Relaxed crystal structures

PtGeS (Pmn21), relaxed in r2SCAN:
{"group": "Pmn2_1", "cell": {"a": 3.712, "b": 4.855, "c": 5.881}, "sites": [["Pt", "2a", 0, 0.2512, 0], ["Ge", "2a", 0, 0.4506, 0.3808], ["S", "2a", 0, 0.0637, 0.6168]]}

Ba4PtS3 (Pm-3m), relaxed in r2SCAN:
{"group": "Pm-3m", "cell": {"a": 6.415}, "sites": [["Pt", "1a", 0, 0, 0], ["Ba", "1b", 0.5, 0.5, 0.5], ["Ba", "3d", 0.5, 0, 0], ["S", "3c", 0, 0.5, 0.5]]}

PtSnS (Pmn21), relaxed in r2SCAN:
{"group": "Pmn2_1", "cell": {"a": 3.867, "b": 5.095, "c": 6.146}, "sites": [["Pt", "2a", 0, 0.2314, 0], ["Sn", "2a", 0, 0.4545, 0.3799], ["S", "2a", 0, 0.0549, 0.6277]]}

PtSnS (Pmn21), relaxed in r2SCANh:
{"group": "Pmn2_1", "cell": {"a": 3.853, "b": 5.079, "c": 6.125}, "sites": [["Pt", "2a", 0, 0.2309, 0], ["Sn", "2a", 0, 0.4546, 0.3798], ["S", "2a", 0, 0.0554, 0.6272]]}

Pb4PtS3 (Pm-3m), relaxed in r2SCAN:
{"group": "Pm-3m", "cell": {"a": 5.858}, "sites": [["Pt", "1a", 0, 0, 0], ["Pb", "1b", 0.5, 0.5, 0.5], ["Pb", "3d", 0.5, 0, 0], ["S", "3c", 0, 0.5, 0.5]]}

Pb5PtS4 (R-3m), no spin, relaxed in r2SCAN:
{"group": "R-3m", "cell": {"a": 4.18, "c": 51.127}, "sites": [["Pt", "3a", 0, 0, 0], ["Pb", "3b", 0, 0, 0.5], ["Pb", "6c", 0, 0, 0.0986], ["Pb", "6c", 0, 0, 0.3032], ["S", "6c", 0, 0, 0.2006], ["S", "6c", 0, 0, 0.3988]]}

PtSn3S2 (R32), relaxed in r2SCAN:
{"group": "R32", "cell": {"a": 6.503, "c": 10.823}, "sites": [["Pt", "3a", 0, 0, 0], ["Sn", "9e", 0.6423, 0, 0.5], ["S", "6c", 0, 0, 0.3535]]}

Ba4PtS3 (P4/mmm), relaxed in r2SCAN:
{"group": "P4/mmm", "cell": {"a": 4.538, "c": 12.836}, "sites": [["Pt", "1a", 0, 0, 0], ["Ba", "1c", 0.5, 0.5, 0], ["Ba", "2g", 0, 0, 0.2498], ["Ba", "1d", 0.5, 0.5, 0.5], ["S", "2h", 0.5, 0.5, 0.2504], ["S", "1b", 0, 0, 0.5]]}
